Relaxed structures: InAs/In0.625Al0.125Ga0.25As0.625P0.375 on InP(001)

Each layer is strained to the substrate's lattice, and an alloy is one quasirandom cell.

Bulk In0.625Al0.125Ga0.25As0.625P0.375, strained in its (001) plane (2 Al, 10 As, 4 Ga, 10 In and 6 P atoms), relaxed in r2SCAN+rVV10:
32
Lattice="8.3226 0 0 0 8.3226 0 0 0 11.5949" pbc="T T T"
In 0.043 0.078 0.741
In 4.114 0.082 0.677
In 4.159 4.098 0.727
Ga 0.004 4.074 0.797
P 1.993 4.049 2.128
P 6.331 4.046 2.125
P 2.083 0.115 2.234
As 6.238 0.1 2.237
Ga 2.054 2.118 3.527
In 2.046 6.212 3.54
Ga 6.276 2.163 3.572
In 6.283 6.152 3.592
As 4.151 2.124 4.848
As 0.018 2.182 4.971
As 4.148 6.229 5.069
As 0.022 6.13 5.197
In 0.002 0.064 6.53
In 4.159 0.084 6.497
In 4.112 4.099 6.543
Ga 0.056 4.084 6.563
P 1.995 4.041 7.973
As 6.326 4.05 7.964
As 2.085 0.099 8.094
As 6.237 0.102 8.091
Al 2.096 2.159 9.425
In 2.08 6.15 9.441
Al 6.217 2.12 9.469
In 6.234 6.198 9.485
P 4.145 2.124 10.696
As 0.009 2.195 10.793
P 4.142 6.225 10.928
As 0.012 6.125 11.042

A superlattice of the two layers (2 Al, 39 As, 7 Ga, 39 In and 9 P atoms), relaxed in r2SCAN:
96
Lattice="8.3226 0 0 0 8.3226 0 0 0 36.3225" pbc="T T T"
In 4.163 0.051 0.749
In 8.321 0.048 0.786
In 0.01 4.114 0.803
In 4.148 4.124 0.81
As 2.09 0.026 2.35
As 6.232 0.025 2.351
As 2.078 4.142 2.389
As 6.243 4.143 2.367
In 6.241 6.249 3.915
In 2.082 6.256 3.922
In 2.083 2.072 3.967
In 6.24 2.08 3.959
As 4.164 2.08 5.536
As 8.321 2.079 5.532
As 4.163 6.245 5.504
As 8.321 6.248 5.503
In 0 4.17 7.095
In 4.162 4.17 7.095
In -0.001 8.317 7.097
In 4.163 8.315 7.097
As 2.082 -0.001 8.672
As 2.083 4.163 8.675
As 6.241 4.163 8.676
As 6.242 8.322 8.672
In 2.085 6.245 10.249
In 6.239 6.246 10.248
In 2.085 2.078 10.253
In 6.24 2.077 10.252
As 0 2.075 11.828
As 4.163 2.066 11.843
As 0 6.246 11.814
As 4.163 6.257 11.829
In 4.168 4.169 13.388
In 8.318 4.168 13.387
In 0.002 8.313 13.403
In 4.162 8.314 13.443
As 2.082 4.178 14.948
As 6.243 4.179 14.968
As 2.06 8.301 15.008
As 6.265 8.301 15.008
In 2.061 2.106 16.519
In 6.265 2.096 16.531
In 2.058 6.21 16.586
In 6.267 6.222 16.601
As 4.158 2.072 18.053
As 0.007 2.185 18.129
As 4.156 6.247 18.142
As 0.008 6.123 18.223
In 0.036 0.032 19.611
In 4.125 0.038 19.676
Ga 0.005 4.108 19.657
In 4.161 4.119 19.651
P 1.977 4.071 21.025
P 6.348 4.068 21.025
P 2.049 0.097 21.154
As 6.274 0.085 21.175
Ga 2.036 2.124 22.422
Ga 6.291 2.174 22.472
In 6.299 6.146 22.531
In 2.03 6.209 22.475
As 4.149 2.128 23.737
As 0.019 2.19 23.89
As 4.147 6.228 23.983
As 0.024 6.128 24.142
In 4.16 0.091 25.403
In 0.002 0.073 25.453
Ga 0.057 4.08 25.491
In 4.111 4.094 25.452
P 1.998 4.04 26.889
As 6.324 4.048 26.88
As 2.089 0.102 27.011
As 6.233 0.105 27.009
Al 2.095 2.162 28.339
Al 6.218 2.122 28.385
In 2.076 6.149 28.358
In 6.236 6.196 28.403
P 4.143 2.135 29.599
As 0.01 2.196 29.712
P 4.14 6.213 29.839
As 0.012 6.123 29.972
In 4.109 0.085 31.149
In 4.157 4.091 31.246
In 0.048 0.082 31.263
Ga 0.004 4.065 31.325
P 2.109 0.122 32.732
As 6.21 0.112 32.714
P 1.998 4.039 32.663
P 6.324 4.037 32.655
In 2.07 6.226 34.04
Ga 2.074 2.099 34.065
Ga 6.249 2.139 34.095
In 6.253 6.179 34.072
As 4.154 2.121 35.443
As 0.007 2.089 35.458
As 0.01 6.237 35.624
As 4.152 6.22 35.601
